Relaxed structures: P63mc AlN(11-20) on Fm-3m Cs2SnCl6(100)

2 cells of AlN(11-20) on 1 of Cs2SnCl6(100), with [1-10-1] along [011]; the film is strained by +3.5% and −4.2% in the plane and +0.8% along its normal. The learned potential PET-MAD placed the film on the substrate, for up to three pairs of terminations. DFT then relaxed up to 6 Å on each side of the interface, with the rest of the substrate held and the rest of the film rigid, and the same atoms of each slab alone.

The interface (48 Al, 24 Cl, 8 Cs, 48 N and 4 Sn atoms), relaxed in r2SCAN+rVV10:
132
Lattice="7.2744 0 0 0 7.2744 0 0 0 53.76" pbc="T T F"
Cl 3.633 3.631 6.927
Cs 3.63 7.272 7.122
Cl 1.907 1.899 9.41
Cl 5.361 1.898 9.405
Sn 3.636 3.632 9.394
Cl 1.911 5.366 9.41
Cl 5.363 5.363 9.402
Cl 3.64 3.636 11.847
Cs 0.003 3.636 11.986
Cs 3.639 7.272 12.043
Cl 7.272 7.273 12.151
Sn 0 0 14.608
Cl 1.734 1.734 14.608
Cl 5.541 1.734 14.608
Cl 1.734 5.541 14.608
Cl 5.541 5.541 14.608
Cl 0 0 17.059
Cs 3.637 0 17.18
Cs 0 3.637 17.18
Cl 3.637 3.637 17.3
Cl 1.904 1.904 19.752
Cl 5.371 1.904 19.752
Sn 3.637 3.637 19.752
Cl 1.904 5.371 19.752
Cl 5.371 5.371 19.752
Cl 3.635 3.64 22.207
Cs 0.013 3.649 22.31
Cl 0.04 7.245 22.44
Cs 3.64 7.263 22.351
Cl 5.537 1.756 24.788
Sn 7.259 0.028 24.89
Cl 1.734 1.722 24.91
Cl 5.54 5.583 24.917
Cl 1.714 5.607 25.034
Cs 7.264 3.52 27.133
Cl 6.954 0.174 27.458
Al 0.8 0.311 29.678
N 1.97 1.704 29.658
N 5.042 2.281 29.674
N 5.622 5.313 29.724
N 1.436 5.885 29.708
Al 3.663 1.136 29.837
Al 4.464 3.964 29.895
Al 0.043 4.822 30.003
N 6.903 0.455 31.185
Al 6.118 2.139 31.194
Al 1.864 2.748 31.198
Al 2.483 5.802 31.215
Al 5.495 6.423 31.209
N 3.813 7.19 31.235
N 0.178 3.519 31.28
N 3.24 4.099 31.265
Al 0.66 0.345 32.788
Al 3.698 0.951 32.823
N 2 1.726 32.804
N 5.087 2.281 32.803
Al 4.302 3.982 32.83
N 5.64 5.372 32.811
N 1.442 5.921 32.813
Al 0.063 4.582 32.852
N 6.899 0.468 34.367
Al 6.117 2.162 34.374
Al 1.884 2.755 34.374
N 0.186 3.533 34.391
N 3.255 4.105 34.383
Al 2.478 5.807 34.377
Al 5.524 6.403 34.378
N 3.824 7.178 34.378
Al 0.661 0.35 35.943
Al 3.706 0.943 35.944
N 2.008 1.718 35.943
N 5.074 2.291 35.943
Al 4.298 3.987 35.943
Al 0.069 4.58 35.944
N 5.645 5.356 35.943
N 1.437 5.928 35.943
N 6.893 0.472 37.506
Al 6.116 2.168 37.506
Al 1.887 2.761 37.506
N 0.19 3.537 37.506
N 3.256 4.11 37.506
Al 2.479 5.805 37.506
Al 5.525 6.399 37.506
N 3.827 7.174 37.506
Al 0.661 0.35 39.069
Al 3.706 0.943 39.069
N 2.008 1.718 39.069
N 5.074 2.291 39.068
Al 4.298 3.987 39.069
Al 0.069 4.58 39.069
N 5.645 5.356 39.069
N 1.437 5.928 39.068
N 6.893 0.472 40.631
Al 6.116 2.168 40.631
Al 1.887 2.761 40.631
N 0.19 3.537 40.631
N 3.256 4.11 40.631
Al 2.479 5.805 40.631
Al 5.525 6.399 40.631
N 3.827 7.174 40.631
Al 0.663 0.348 42.188
Al 3.704 0.945 42.188
N 2.006 1.717 42.189
N 5.071 2.288 42.189
Al 4.3 3.986 42.188
Al 0.066 4.582 42.188
N 5.643 5.354 42.189
N 1.434 5.925 42.189
Al 6.12 2.164 43.734
Al 1.882 2.765 43.734
Al 2.482 5.801 43.734
Al 5.519 6.403 43.734
N 6.899 0.466 43.753
N 0.183 3.544 43.753
N 3.261 4.104 43.753
N 3.82 7.181 43.753
N 1.997 1.71 45.316
N 5.062 2.28 45.315
N 5.634 5.347 45.316
N 1.425 5.918 45.315
Al 0.658 0.33 45.352
Al 3.683 0.942 45.351
Al 4.296 3.968 45.352
Al 0.046 4.579 45.351
Al 6.294 2.133 46.687
Al 1.849 2.941 46.69
Al 2.657 5.77 46.687
Al 5.486 6.579 46.69
N 6.851 0.441 46.853
N 0.156 3.5 46.853
N 3.214 4.078 46.853
N 3.794 7.137 46.853

The strained slab of P63mc AlN(11-20) alone (48 Al and 48 N atoms), relaxed in r2SCAN+rVV10:
96
Lattice="7.2744 0 0 0 7.2744 0 0 0 30.24" pbc="T T F"
N 1.98 1.683 6.53
N 5.042 2.258 6.53
N 5.617 5.32 6.53
N 1.405 5.895 6.53
Al 0.84 0.314 6.696
Al 3.673 1.119 6.696
Al 4.478 3.951 6.696
Al 0.035 4.756 6.696
Al 6.117 2.145 8.04
Al 1.867 2.757 8.04
Al 2.479 5.782 8.04
Al 5.504 6.395 8.04
N 6.886 0.456 8.08
N 0.178 3.527 8.08
N 3.249 4.093 8.08
N 3.816 7.164 8.08
N 2.003 1.724 9.644
N 5.084 2.281 9.644
N 5.64 5.362 9.644
N 1.447 5.918 9.644
Al 0.665 0.342 9.659
Al 3.701 0.942 9.659
Al 4.302 3.979 9.659
Al 0.064 4.58 9.659
N 6.894 0.465 11.214
Al 6.117 2.163 11.21
Al 1.885 2.757 11.21
N 0.188 3.535 11.214
N 3.257 4.102 11.214
Al 2.48 5.8 11.21
Al 5.523 6.394 11.21
N 3.825 7.172 11.214
Al 0.662 0.346 12.776
Al 3.707 0.94 12.777
N 2.009 1.715 12.776
N 5.075 2.288 12.776
Al 4.299 3.983 12.776
Al 0.07 4.577 12.777
N 5.646 5.352 12.776
N 1.438 5.925 12.776
N 6.894 0.469 14.339
Al 6.117 2.165 14.339
Al 1.889 2.758 14.339
N 0.191 3.534 14.339
N 3.257 4.106 14.339
Al 2.48 5.802 14.339
Al 5.526 6.395 14.339
N 3.828 7.171 14.339
Al 0.662 0.346 15.902
Al 3.707 0.94 15.902
N 2.009 1.715 15.902
N 5.075 2.288 15.901
Al 4.299 3.983 15.902
Al 0.07 4.577 15.902
N 5.646 5.352 15.902
N 1.438 5.925 15.901
N 6.894 0.469 17.464
Al 6.117 2.165 17.464
Al 1.889 2.758 17.464
N 0.191 3.534 17.464
N 3.257 4.106 17.464
Al 2.48 5.802 17.464
Al 5.526 6.395 17.464
N 3.828 7.171 17.464
Al 0.664 0.345 19.021
Al 3.705 0.941 19.021
N 2.007 1.713 19.023
N 5.072 2.285 19.022
Al 4.301 3.982 19.021
Al 0.067 4.578 19.021
N 5.644 5.351 19.023
N 1.435 5.922 19.022
N 6.9 0.463 20.586
Al 6.121 2.161 20.567
Al 1.883 2.762 20.567
N 0.184 3.54 20.586
N 3.262 4.1 20.586
Al 2.483 5.798 20.567
Al 5.52 6.399 20.567
N 3.821 7.177 20.586
N 1.998 1.706 22.149
N 5.063 2.277 22.148
N 5.635 5.343 22.149
N 1.426 5.914 22.148
Al 0.659 0.327 22.185
Al 3.684 0.938 22.184
Al 4.297 3.964 22.185
Al 0.047 4.576 22.184
Al 6.295 2.13 23.52
Al 1.85 2.938 23.523
Al 2.658 5.767 23.52
Al 5.487 6.575 23.523
N 6.852 0.437 23.686
N 0.157 3.496 23.686
N 3.215 4.074 23.686
N 3.795 7.133 23.686
